Relaxed structures: P63/mmc CuS(0001) on I41/amd TiO2(101)

6 cells of CuS(0001) on 4 of TiO2(101), with [11-20] along [010]; the film is strained by +5.0% and +0.8% in the plane and −1.3% along its normal. The learned potential PET-MAD placed the film on the substrate, for up to three pairs of terminations. DFT then relaxed up to 6 Å on each side of the interface, with the rest of the substrate held and the rest of the film rigid, and the same atoms of each slab alone.

The interface (36 Cu, 96 O, 36 S and 48 Ti atoms), relaxed in r2SCAN+rVV10:
216
Lattice="3.7853 0 0 0 20.4832 0 0 0 50.4" pbc="T T F"
O 3.781 0.949 7.522
O 1.888 6.07 7.522
O 3.781 11.191 7.522
O 1.888 16.312 7.522
O 1.89 3.062 8.155
O 3.783 8.183 8.155
O 1.89 13.304 8.155
O 3.783 18.425 8.155
Ti 3.782 2.561 8.377
Ti 1.889 7.681 8.377
Ti 3.782 12.802 8.377
Ti 1.889 17.923 8.377
O 3.782 4.516 8.926
Ti 1.884 4.893 8.944
O 1.89 9.637 8.926
Ti 3.777 10.013 8.944
O 3.782 14.757 8.926
Ti 1.884 15.134 8.944
O 1.89 19.878 8.926
Ti 3.777 20.255 8.944
O 3.784 1.625 9.886
O 1.891 6.746 9.886
O 3.784 11.867 9.886
O 1.891 16.988 9.886
O 1.891 4.502 10.983
O 3.784 9.622 10.983
O 1.891 14.743 10.983
O 3.784 19.864 10.983
Ti 0.004 1.138 11.781
Ti 1.897 6.258 11.781
Ti 0.004 11.379 11.781
Ti 1.897 16.5 11.781
O 1.893 1.54 11.907
O 0 6.661 11.907
O 1.893 11.782 11.907
O 0 16.902 11.907
O 0 3.019 12.462
O 1.893 8.14 12.462
O 0 13.26 12.462
O 1.893 18.381 12.462
Ti 1.893 3.386 12.608
Ti 0 8.506 12.608
Ti 1.893 13.627 12.608
Ti 0 18.748 12.608
O 0 0.109 13.341
O 1.893 5.229 13.341
O 0 10.35 13.341
O 1.893 15.471 13.341
O 1.893 3.053 14.513
O 0 8.174 14.513
O 1.893 13.295 14.513
O 0 18.415 14.513
Ti 1.893 4.897 15.246
Ti 0 10.018 15.246
Ti 1.893 15.138 15.246
Ti 0 20.259 15.246
O 1.893 0.143 15.392
O 0 5.264 15.392
O 1.893 10.385 15.392
O 0 15.505 15.392
O 0 1.62 15.979
O 1.893 6.74 15.979
O 0 11.861 15.979
O 1.893 16.982 15.979
Ti 1.893 1.986 16.125
Ti 0 7.107 16.125
Ti 1.893 12.228 16.125
Ti 0 17.349 16.125
O 1.893 3.83 16.859
O 0 8.951 16.859
O 1.893 14.072 16.859
O 0 19.193 16.859
O 1.893 1.654 18.03
O 0 6.775 18.03
O 1.893 11.896 18.03
O 0 17.016 18.03
Ti 1.893 3.498 18.763
Ti 0 8.619 18.763
Ti 1.893 13.739 18.763
Ti 0 18.86 18.763
O 0 3.865 18.909
O 1.893 8.985 18.909
O 0 14.106 18.909
O 1.893 19.227 18.909
O 0 0.221 19.497
O 1.893 5.341 19.497
O 0 10.462 19.497
O 1.893 15.583 19.497
Ti 1.893 0.588 19.643
Ti 0 5.708 19.643
Ti 1.893 10.829 19.643
Ti 0 15.95 19.643
O 1.893 2.431 20.376
O 0 7.552 20.376
O 1.893 12.673 20.376
O 0 17.794 20.376
O 1.893 0.255 21.547
O 0 5.376 21.547
O 1.893 10.497 21.547
O 0 15.617 21.547
Ti 1.893 2.099 22.281
Ti 0 7.219 22.281
Ti 1.893 12.34 22.281
Ti 0 17.461 22.281
O 3.78 2.448 22.431
O 1.896 7.571 22.419
O 0.006 12.69 22.431
O 1.89 17.813 22.419
O 1.889 3.936 22.991
O 0.004 9.055 23.002
O 1.897 14.178 22.991
O 3.782 19.296 23.002
Ti 3.781 4.335 23.096
Ti 1.896 9.445 23.096
Ti 0.006 14.577 23.095
Ti 1.89 19.687 23.096
O 1.86 0.973 23.915
O 0.004 6.11 23.926
O 1.927 11.215 23.915
O 3.783 16.352 23.926
O 3.777 3.88 25.003
O 1.892 8.968 25.028
O 0.009 14.122 25.003
O 1.895 19.21 25.027
Ti 1.833 0.61 25.858
Ti 0.006 5.734 25.892
Ti 1.954 10.851 25.858
Ti 3.781 15.975 25.892
O 3.729 0.961 25.975
O 1.905 6.113 26.005
O 0.057 11.203 25.975
O 1.881 16.355 26.005
Ti 3.741 2.911 26.499
Ti 0.046 13.152 26.499
O 1.845 2.439 26.642
Ti 1.922 8.061 26.567
O 1.942 12.68 26.642
Ti 1.864 18.303 26.566
O 0.027 7.551 26.766
O 3.76 17.793 26.765
O 3.734 4.527 27.379
O 2.032 9.711 27.389
O 0.052 14.768 27.379
O 1.755 19.953 27.389
Cu 1.201 0.325 29.244
Cu 3.019 3.82 29.206
Cu 2.584 10.566 29.245
Cu 0.767 14.062 29.206
Cu 0.844 7.223 29.569
Cu 2.941 17.465 29.569
S 1.153 2.565 29.689
S 2.632 12.806 29.689
S 2.725 6.028 29.803
S 1.061 16.269 29.802
S 0.684 9.438 29.864
S 3.101 19.68 29.863
S 1.035 2.62 31.837
S 2.746 12.862 31.837
S 2.708 6.05 31.933
S 1.073 16.292 31.933
S 0.715 9.464 31.966
S 3.066 19.706 31.965
Cu 2.939 1.503 32.562
Cu 0.822 4.838 32.567
Cu 2.599 8.293 32.598
Cu 0.84 11.744 32.563
Cu 2.958 15.08 32.566
Cu 1.181 18.535 32.596
Cu 0.954 0.16 34.871
S 2.847 1.339 34.871
Cu 2.847 3.574 34.871
S 0.955 4.753 34.871
Cu 0.954 6.988 34.871
S 2.847 8.167 34.871
Cu 2.847 10.402 34.871
S 0.955 11.581 34.871
Cu 0.954 13.815 34.871
S 2.847 14.995 34.871
Cu 2.847 17.229 34.871
S 0.955 18.409 34.871
Cu 2.849 1.313 37.181
Cu 0.956 4.727 37.181
Cu 2.849 8.141 37.181
Cu 0.956 11.555 37.181
Cu 2.849 14.969 37.181
Cu 0.956 18.383 37.181
S 0.956 2.482 37.831
S 2.849 5.896 37.831
S 0.956 9.31 37.831
S 2.849 12.724 37.831
S 0.956 16.137 37.831
S 2.849 19.551 37.831
S 0.955 2.499 39.936
S 2.848 5.913 39.936
S 0.955 9.326 39.936
S 2.848 12.74 39.936
S 0.955 16.154 39.936
S 2.848 19.568 39.936
Cu 0.957 0.252 40.638
Cu 2.849 3.666 40.638
Cu 0.957 7.08 40.638
Cu 2.849 10.494 40.638
Cu 0.957 13.908 40.638
Cu 2.849 17.322 40.638
S 0.949 0.262 42.901
Cu 2.842 1.44 42.882
S 2.841 3.676 42.901
Cu 0.949 4.854 42.882
S 0.949 7.09 42.901
Cu 2.842 8.268 42.882
S 2.841 10.504 42.901
Cu 0.949 11.681 42.882
S 0.949 13.918 42.901
Cu 2.842 15.095 42.882
S 2.841 17.331 42.901
Cu 0.949 18.509 42.882

The strained slab of P63/mmc CuS(0001) alone (36 Cu and 36 S atoms), relaxed in r2SCAN+rVV10:
72
Lattice="3.7853 0 0 0 20.4832 0 0 0 26.88" pbc="T T F"
Cu 0.978 0.421 6.77
Cu 2.871 3.835 6.77
Cu 0.974 7.249 6.769
Cu 2.865 10.663 6.769
Cu 0.974 14.076 6.77
Cu 2.868 17.49 6.77
S 0.978 2.645 6.922
S 2.867 6.058 6.921
S 0.972 9.473 6.921
S 2.866 12.886 6.922
S 0.976 16.3 6.922
S 2.871 19.714 6.922
S 0.984 2.684 9.093
S 2.871 6.098 9.093
S 0.978 9.512 9.093
S 2.873 12.926 9.093
S 0.983 16.34 9.093
S 2.878 19.754 9.094
Cu 2.879 1.524 9.78
Cu 0.978 4.936 9.779
Cu 2.87 8.349 9.779
Cu 0.98 11.763 9.779
Cu 2.876 15.177 9.779
Cu 0.987 18.592 9.779
Cu 0.968 0.154 12.056
S 2.861 1.334 12.056
Cu 2.86 3.568 12.056
S 0.968 4.747 12.056
Cu 0.968 6.982 12.056
S 2.861 8.161 12.056
Cu 2.86 10.396 12.056
S 0.968 11.575 12.056
Cu 0.968 13.81 12.056
S 2.861 14.989 12.056
Cu 2.86 17.224 12.056
S 0.968 18.403 12.056
Cu 2.862 1.308 14.365
Cu 0.97 4.721 14.365
Cu 2.862 8.135 14.365
Cu 0.97 11.549 14.365
Cu 2.862 14.963 14.365
Cu 0.97 18.377 14.365
S 0.969 2.476 15.016
S 2.862 5.89 15.016
S 0.969 9.304 15.016
S 2.862 12.718 15.016
S 0.969 16.132 15.016
S 2.862 19.546 15.016
S 0.969 2.493 17.12
S 2.861 5.907 17.12
S 0.969 9.321 17.12
S 2.861 12.735 17.12
S 0.969 16.149 17.12
S 2.861 19.562 17.12
Cu 0.97 0.247 17.823
Cu 2.863 3.661 17.823
Cu 0.97 7.075 17.823
Cu 2.863 10.488 17.823
Cu 0.97 13.902 17.823
Cu 2.863 17.316 17.823
S 0.962 0.257 20.086
Cu 2.855 1.434 20.066
S 2.855 3.67 20.086
Cu 0.962 4.848 20.066
S 0.962 7.084 20.086
Cu 2.855 8.262 20.066
S 2.855 10.498 20.086
Cu 0.962 11.676 20.066
S 0.962 13.912 20.086
Cu 2.855 15.09 20.066
S 2.855 17.326 20.086
Cu 0.962 18.503 20.066

The interface (36 Cu, 96 O, 36 S and 48 Ti atoms), relaxed in r2SCAN+rVV10:
216
Lattice="3.7853 0 0 0 20.4832 0 0 0 50.4" pbc="T T F"
O 3.781 0.949 7.401
O 1.888 6.07 7.401
O 3.781 11.191 7.401
O 1.888 16.312 7.401
O 1.89 3.062 8.034
O 3.783 8.183 8.034
O 1.89 13.304 8.034
O 3.783 18.425 8.034
Ti 3.782 2.561 8.256
Ti 1.889 7.681 8.256
Ti 3.782 12.802 8.256
Ti 1.889 17.923 8.256
O 3.782 4.516 8.805
Ti 1.884 4.893 8.823
O 1.89 9.637 8.805
Ti 3.777 10.013 8.823
O 3.782 14.757 8.805
Ti 1.884 15.134 8.823
O 1.89 19.878 8.805
Ti 3.777 20.255 8.823
O 3.784 1.625 9.764
O 1.891 6.746 9.764
O 3.784 11.867 9.764
O 1.891 16.988 9.764
O 1.891 4.502 10.862
O 3.784 9.622 10.862
O 1.891 14.743 10.862
O 3.784 19.864 10.862
Ti 0.004 1.138 11.659
Ti 1.897 6.258 11.659
Ti 0.004 11.379 11.659
Ti 1.897 16.5 11.659
O 1.893 1.54 11.785
O 0 6.661 11.785
O 1.893 11.782 11.785
O 0 16.902 11.785
O 0 3.019 12.341
O 1.893 8.14 12.341
O 0 13.26 12.341
O 1.893 18.381 12.341
Ti 1.893 3.386 12.487
Ti 0 8.506 12.487
Ti 1.893 13.627 12.487
Ti 0 18.748 12.487
O 0 0.109 13.22
O 1.893 5.229 13.22
O 0 10.35 13.22
O 1.893 15.471 13.22
O 1.893 3.053 14.391
O 0 8.174 14.391
O 1.893 13.295 14.391
O 0 18.415 14.391
Ti 1.893 4.897 15.125
Ti 0 10.018 15.125
Ti 1.893 15.138 15.125
Ti 0 20.259 15.125
O 1.893 0.143 15.271
O 0 5.264 15.271
O 1.893 10.385 15.271
O 0 15.505 15.271
O 0 1.62 15.858
O 1.893 6.74 15.858
O 0 11.861 15.858
O 1.893 16.982 15.858
Ti 1.893 1.986 16.004
Ti 0 7.107 16.004
Ti 1.893 12.228 16.004
Ti 0 17.349 16.004
O 1.893 3.83 16.737
O 0 8.951 16.737
O 1.893 14.072 16.737
O 0 19.193 16.737
O 1.893 1.654 17.909
O 0 6.775 17.909
O 1.893 11.896 17.909
O 0 17.016 17.909
Ti 1.893 3.498 18.642
Ti 0 8.619 18.642
Ti 1.893 13.739 18.642
Ti 0 18.86 18.642
O 0 3.865 18.788
O 1.893 8.985 18.788
O 0 14.106 18.788
O 1.893 19.227 18.788
O 0 0.221 19.375
O 1.893 5.341 19.375
O 0 10.462 19.375
O 1.893 15.583 19.375
Ti 1.893 0.588 19.521
Ti 0 5.708 19.521
Ti 1.893 10.829 19.521
Ti 0 15.95 19.521
O 1.893 2.431 20.255
O 0 7.552 20.255
O 1.893 12.673 20.255
O 0 17.794 20.255
O 1.893 0.255 21.426
O 0 5.376 21.426
O 1.893 10.497 21.426
O 0 15.617 21.426
Ti 1.893 2.099 22.159
Ti 0 7.219 22.159
Ti 1.893 12.34 22.159
Ti 0 17.461 22.159
O 3.783 2.465 22.286
O 1.887 7.576 22.285
O 0.002 12.706 22.286
O 1.898 17.818 22.285
O 1.888 3.938 22.885
O 3.781 9.059 22.864
O 1.897 14.179 22.885
O 0.004 19.3 22.865
Ti 3.781 4.338 23.004
Ti 1.889 9.456 22.992
Ti 0.004 14.579 23.004
Ti 1.898 19.698 22.992
O 1.895 0.993 23.772
O 3.761 6.116 23.78
O 1.89 11.235 23.772
O 0.024 16.357 23.779
O 3.773 3.891 24.916
O 1.885 8.999 24.879
O 0.012 14.132 24.916
O 1.899 19.241 24.88
Ti 1.904 0.66 25.778
O 3.784 1.049 25.834
Ti 3.733 5.788 25.775
O 1.843 6.146 25.826
Ti 1.879 10.902 25.778
O 0 11.291 25.833
Ti 0.051 16.03 25.775
O 1.94 16.389 25.825
Ti 1.843 8.101 26.426
Ti 1.941 18.342 26.427
Ti 3.766 2.977 26.459
Ti 0.018 13.219 26.46
O 1.873 2.483 26.581
O 3.732 7.598 26.585
O 1.911 12.725 26.583
O 0.052 17.839 26.586
O 1.812 9.736 27.207
O 1.972 19.977 27.208
O 3.712 4.641 27.269
O 0.07 14.883 27.268
Cu 3.102 5.147 29.229
Cu 0.668 15.389 29.231
Cu 0.942 1.709 29.711
S 2.84 2.872 29.709
S 1.222 6.339 29.676
Cu 1.162 8.557 29.74
Cu 2.823 11.95 29.712
S 0.925 13.112 29.708
S 2.547 16.581 29.676
Cu 2.606 18.8 29.739
S 3.058 9.744 29.826
S 0.71 19.987 29.825
Cu 2.839 2.96 31.987
Cu 1.006 6.376 31.955
Cu 0.929 13.201 31.986
Cu 2.762 16.617 31.955
Cu 2.882 9.788 32.057
Cu 0.886 20.03 32.056
S 2.778 0.711 32.715
S 0.943 4.121 32.687
S 2.887 7.536 32.701
S 0.99 10.952 32.715
S 2.825 14.363 32.687
S 0.881 17.777 32.701
S 2.831 0.692 34.803
S 0.938 4.106 34.803
S 2.831 7.52 34.803
S 0.938 10.934 34.803
S 2.831 14.348 34.803
S 0.938 17.762 34.803
Cu 0.937 1.858 35.457
Cu 2.829 5.272 35.457
Cu 0.937 8.686 35.457
Cu 2.829 12.1 35.457
Cu 0.937 15.514 35.457
Cu 2.829 18.927 35.457
S 0.936 1.837 37.766
Cu 2.829 3.017 37.767
S 2.829 5.251 37.766
Cu 0.937 6.431 37.767
S 0.936 8.665 37.766
Cu 2.829 9.845 37.767
S 2.829 12.079 37.766
Cu 0.937 13.259 37.767
S 0.936 15.492 37.766
Cu 2.829 16.673 37.767
S 2.829 18.906 37.766
Cu 0.937 20.087 37.767
Cu 0.915 1.858 40.065
Cu 2.807 5.272 40.065
Cu 0.915 8.686 40.065
Cu 2.807 12.1 40.065
Cu 0.915 15.514 40.065
Cu 2.807 18.928 40.065
S 2.811 0.679 40.711
S 0.918 4.093 40.711
S 2.811 7.507 40.711
S 0.918 10.921 40.711
S 2.811 14.335 40.711
S 0.918 17.749 40.711
S 2.805 0.661 42.894
S 0.912 4.074 42.894
S 2.805 7.488 42.894
S 0.912 10.902 42.894
S 2.805 14.316 42.894
S 0.912 17.73 42.894
Cu 2.805 2.891 43.03
Cu 0.913 6.305 43.03
Cu 2.805 9.719 43.03
Cu 0.913 13.133 43.03
Cu 2.805 16.546 43.03
Cu 0.913 19.96 43.03

The strained slab of P63/mmc CuS(0001) alone (36 Cu and 36 S atoms), relaxed in r2SCAN+rVV10:
72
Lattice="3.7853 0 0 0 20.4832 0 0 0 26.88" pbc="T T F"
Cu 0.936 1.769 6.799
S 2.829 2.953 6.764
Cu 2.83 5.183 6.8
S 0.937 6.367 6.764
Cu 0.937 8.597 6.799
S 2.83 9.781 6.764
Cu 2.83 12.011 6.799
S 0.937 13.195 6.764
Cu 0.936 15.425 6.8
S 2.829 16.608 6.763
Cu 2.829 18.839 6.799
S 0.936 20.022 6.764
Cu 2.832 2.984 9.041
Cu 0.939 6.397 9.041
Cu 2.832 9.811 9.041
Cu 0.939 13.226 9.041
Cu 2.832 16.639 9.04
Cu 0.94 20.053 9.041
S 2.832 0.735 9.762
S 0.939 4.149 9.762
S 2.832 7.563 9.762
S 0.939 10.977 9.762
S 2.832 14.391 9.762
S 0.94 17.805 9.762
S 2.833 0.731 11.863
S 0.941 4.145 11.863
S 2.833 7.559 11.863
S 0.941 10.973 11.863
S 2.833 14.386 11.863
S 0.941 17.8 11.863
Cu 0.939 1.897 12.517
Cu 2.832 5.311 12.517
Cu 0.939 8.725 12.517
Cu 2.832 12.138 12.517
Cu 0.939 15.552 12.517
Cu 2.832 18.966 12.517
S 0.939 1.876 14.826
Cu 2.832 3.056 14.826
S 2.831 5.29 14.826
Cu 0.939 6.47 14.826
S 0.939 8.703 14.826
Cu 2.832 9.884 14.826
S 2.831 12.117 14.826
Cu 0.939 13.298 14.826
S 0.939 15.531 14.826
Cu 2.832 16.711 14.826
S 2.831 18.945 14.826
Cu 0.939 20.125 14.826
Cu 0.917 1.897 17.124
Cu 2.81 5.311 17.124
Cu 0.917 8.725 17.124
Cu 2.81 12.139 17.124
Cu 0.917 15.552 17.124
Cu 2.81 18.966 17.124
S 2.813 0.718 17.77
S 0.92 4.132 17.77
S 2.813 7.546 17.77
S 0.92 10.96 17.77
S 2.813 14.374 17.77
S 0.92 17.787 17.77
S 2.807 0.699 19.953
S 0.915 4.113 19.953
S 2.807 7.527 19.953
S 0.915 10.941 19.953
S 2.807 14.355 19.953
S 0.915 17.769 19.953
Cu 2.808 2.929 20.089
Cu 0.915 6.343 20.089
Cu 2.808 9.757 20.089
Cu 0.915 13.171 20.089
Cu 2.808 16.585 20.089
Cu 0.915 19.999 20.089
